Relaxed surfaces of Fe2Ge (P-3m1)

Miller indices refer to the conventional cell with roughly a = 5.1 Å, c = 10.4 Å. A slab's termination, or an adsorbate's site, needn't be the most stable one. Unless it was free, the lattice is the bulk crystal's, which may come from another functional.

A (0001) slab (12 Fe and 6 Ge atoms, net moment 25.8 μB), relaxed in RPBE with the first 4 atoms held:
18
Lattice="5.1319 0 0 -2.566 4.4444 0 0 0 22.6841" pbc="T T F"
Fe 1.288 0.744 11.318
Fe 3.844 0.744 11.318
Ge 0 2.963 11.26
Fe 2.566 2.957 11.318
Ge 2.566 1.481 7.048
Ge 0 2.963 7.037
Fe 2.566 0.025 9.138
Fe 1.304 2.21 9.138
Fe 3.827 2.21 9.138
Ge 0 0 9.161
Fe 0 1.472 13.456
Ge 2.566 1.481 13.451
Fe -1.291 3.709 13.456
Fe 1.291 3.709 13.456
Fe -1.259 2.236 15.525
Fe 1.259 2.236 15.525
Fe 0 4.417 15.525
Ge 0 0 15.844

A (0001) slab with H added as an adsorbate (36 Fe, 18 Ge and 1 H atoms, net moment 77.1 μB), relaxed in RPBE with the first 30 atoms held:
55
Lattice="0 8.8888 0 -7.6979 4.4444 0 0 0 22.6841" pbc="T T F"
Ge -2.566 1.481 5.798
Ge -5.132 2.963 5.787
Ge 0 2.963 5.787
Ge -5.132 5.926 5.798
Ge 0 5.926 5.798
Ge -2.566 7.407 5.787
Ge 0 0 7.911
Fe -3.827 2.21 7.888
Fe -1.304 2.21 7.888
Ge -2.566 4.444 7.911
Fe -5.132 4.469 7.888
Fe 0 4.469 7.888
Fe -6.393 6.654 7.888
Fe -3.87 6.654 7.888
Fe -1.262 6.654 7.888
Ge -5.132 8.889 7.911
Fe -2.566 8.914 7.888
Fe -6.436 11.099 7.888
Ge -5.132 2.963 10.01
Ge 0 2.963 10.01
Ge -2.566 7.407 10.01
Fe -1.288 0.744 10.068
Fe -2.566 2.957 10.068
Fe -6.41 5.188 10.068
Fe -3.854 5.188 10.068
Fe -1.278 5.188 10.068
Fe -5.132 7.401 10.068
Fe 0 7.401 10.068
Fe -6.42 9.632 10.068
Fe -3.844 9.632 10.068
Ge -2.566 1.482 12.191
Fe -0.006 1.476 12.209
Fe -6.426 3.71 12.193
Fe -3.842 3.702 12.209
Fe -1.291 3.702 12.209
Ge -5.132 5.926 12.197
Fe -2.566 5.914 12.193
Ge 0 5.926 12.197
Fe -6.404 8.154 12.193
Fe -3.851 8.156 12.209
Fe -1.281 8.156 12.209
Fe -5.127 10.365 12.209
Fe -3.869 2.234 14.302
Fe -1.263 2.234 14.302
Fe -5.121 4.414 14.263
Fe -0.011 4.414 14.263
Fe -6.447 6.672 14.263
Fe -3.828 6.692 14.263
Fe -1.304 6.692 14.263
Fe -2.566 8.866 14.302
Fe -6.383 11.117 14.263
Ge -7.671 4.429 14.55
Ge -2.566 4.475 14.55
Ge -5.159 8.873 14.55
H -2.566 1.481 15.268

A (0001) slab with Cl added as an adsorbate (1 Cl, 36 Fe and 18 Ge atoms, net moment 77 μB), relaxed in RPBE with the first 30 atoms held:
55
Lattice="0 8.8888 0 -7.6979 4.4444 0 0 0 22.6841" pbc="T T F"
Ge -2.566 1.481 5.798
Ge -5.132 2.963 5.787
Ge 0 2.963 5.787
Ge -5.132 5.926 5.798
Ge 0 5.926 5.798
Ge -2.566 7.407 5.787
Ge 0 0 7.911
Fe -3.827 2.21 7.888
Fe -1.304 2.21 7.888
Ge -2.566 4.444 7.911
Fe -5.132 4.469 7.888
Fe 0 4.469 7.888
Fe -6.393 6.654 7.888
Fe -3.87 6.654 7.888
Fe -1.262 6.654 7.888
Ge -5.132 8.889 7.911
Fe -2.566 8.914 7.888
Fe -6.436 11.099 7.888
Ge -5.132 2.963 10.01
Ge 0 2.963 10.01
Ge -2.566 7.407 10.01
Fe -1.288 0.744 10.068
Fe -2.566 2.957 10.068
Fe -6.41 5.188 10.068
Fe -3.854 5.188 10.068
Fe -1.278 5.188 10.068
Fe -5.132 7.401 10.068
Fe 0 7.401 10.068
Fe -6.42 9.632 10.068
Fe -3.844 9.632 10.068
Ge -2.566 1.481 12.188
Fe -6.413 3.714 12.208
Fe -3.851 3.714 12.208
Fe -1.29 3.708 12.182
Fe -7.688 5.922 12.208
Ge -5.132 5.926 12.217
Fe -2.576 5.922 12.208
Ge 0 5.926 12.188
Fe -6.407 8.141 12.208
Fe -3.857 8.141 12.208
Fe -1.276 8.152 12.182
Fe -5.132 10.362 12.182
Fe -1.252 2.218 14.253
Fe -3.861 2.251 14.253
Fe -5.132 4.386 14.333
Fe -6.465 6.696 14.333
Fe -3.799 6.696 14.333
Fe -1.314 6.663 14.253
Fe -7.679 8.864 14.253
Fe -2.585 8.864 14.253
Fe -6.403 11.14 14.253
Ge -2.51 4.412 14.496
Ge -0.056 8.857 14.496
Ge -5.132 8.953 14.496
Cl -5.132 5.926 16.203

A (0001) slab (36 Fe and 18 Ge atoms, net moment 77.5 μB), relaxed in RPBE with the first 30 atoms held:
54
Lattice="0 8.8888 0 -7.6979 4.4444 0 0 0 22.6841" pbc="T T F"
Ge -2.566 1.481 5.798
Ge -5.132 2.963 5.787
Ge 0 2.963 5.787
Ge -5.132 5.926 5.798
Ge 0 5.926 5.798
Ge -2.566 7.407 5.787
Ge 0 0 7.911
Fe -3.827 2.21 7.888
Fe -1.304 2.21 7.888
Ge -2.566 4.444 7.911
Fe -5.132 4.469 7.888
Fe 0 4.469 7.888
Fe -6.393 6.654 7.888
Fe -3.87 6.654 7.888
Fe -1.262 6.654 7.888
Ge -5.132 8.889 7.911
Fe -2.566 8.914 7.888
Fe -6.436 11.099 7.888
Ge -5.132 2.963 10.01
Ge 0 2.963 10.01
Ge -2.566 7.407 10.01
Fe -1.288 0.744 10.068
Fe -2.566 2.957 10.068
Fe -6.41 5.188 10.068
Fe -3.854 5.188 10.068
Fe -1.278 5.188 10.068
Fe -5.132 7.401 10.068
Fe 0 7.401 10.068
Fe -6.42 9.632 10.068
Fe -3.844 9.632 10.068
Ge -2.566 1.481 12.197
Fe 0 1.472 12.204
Fe -6.423 3.708 12.204
Fe -3.841 3.708 12.204
Fe -1.292 3.709 12.203
Ge -5.132 5.926 12.2
Fe -2.566 5.917 12.204
Ge 0 5.926 12.197
Fe -6.407 8.152 12.204
Fe -3.857 8.152 12.204
Fe -1.274 8.153 12.203
Fe -5.132 10.36 12.203
Fe -3.873 2.236 14.271
Fe -1.259 2.236 14.271
Fe -5.132 4.416 14.273
Fe 0 4.417 14.271
Fe -6.439 6.681 14.273
Fe -3.825 6.681 14.273
Fe -1.307 6.68 14.271
Fe -2.566 8.861 14.271
Fe -6.391 11.125 14.271
Ge 0 0 14.592
Ge -2.566 4.444 14.592
Ge -5.132 8.889 14.592
